Relaxed crystal structures

Cu3MgFe2O8 (R-3m), relaxed in r2SCAN+U:
{"group": "R-3m", "cell": {"a": 5.868, "c": 14.35}, "sites": [["Cu", "9d", 0.5, 0, 0.5], ["Mg", "3a", 0, 0, 0], ["Fe", "6c", 0, 0, 0.3804], ["O", "6c", 0, 0, 0.2496], ["O", "18h", 0.1579, 0.8421, 0.0891]]}

Cu3MgFe2O8 (C2/m), relaxed in r2SCAN+U:
{"group": "I2/m", "cell": {"a": 5.793, "b": 5.817, "c": 8.478, "beta": 89.73}, "sites": [["Mg", "2a", 0, 0, 0], ["Cu", "2d", 0.5, 0, 0], ["Cu", "4f", 0.75, 0.75, 0.25], ["Fe", "4i", 0.7562, 0, 0.6136], ["O", "8j", 0.7589, 0.7366, 0.4859], ["O", "4i", 0.0119, 0, 0.7545], ["O", "4i", 0.4841, 0, 0.7328]]}

Zn2CoSiO5 (C2/m), relaxed in r2SCAN+U:
{"group": "C2/m", "cell": {"a": 9.382, "b": 6.267, "c": 8.388, "beta": 121.75}, "sites": [["Zn", "4e", 0.25, 0.25, 0], ["Zn", "4i", 0.1158, 0, 0.208], ["Co", "4h", 0, 0.2617, 0.5], ["Si", "4i", 0.2836, 0, 0.6502], ["O", "4i", 0.1086, 0, 0.4411], ["O", "4i", 0.1321, 0, 0.9681], ["O", "4i", 0.449, 0, 0.6345], ["O", "8j", 0.2648, 0.2163, 0.7468]]}
